Relaxed crystal structures

Be3Sc2O3(BO3)2 (P3), relaxed in r2SCAN:
{"group": "P3", "cell": {"a": 4.701, "c": 7.657}, "sites": [["Sc", "1b", "1/3", "2/3", 0.462], ["Sc", "1a", 0, 0, 0.7984], ["Be", "3d", 0.6522, 0.0002, 0.0778], ["B", "1a", 0, 0, 0.3039], ["B", "1c", "2/3", "1/3", 0.6318], ["O", "3d", 0.3238, 0.0018, 0.0067], ["O", "3d", 0.7, -0.0163, 0.2939], ["O", "3d", 0.9561, 0.3285, 0.6331]]}

Be3ScO3(BO3) (R3), relaxed in r2SCAN:
{"group": "R3", "cell": {"a": 4.695, "c": 15.071}, "sites": [["Sc", "3a", 0, 0, 0.897], ["Be", "9b", 0.652, -0.0006, 0.0378], ["B", "3a", 0, 0, 0.1539], ["O", "9b", 0.3236, -0.002, 0.0027], ["O", "9b", 0.7151, 0.0136, 0.1487]]}
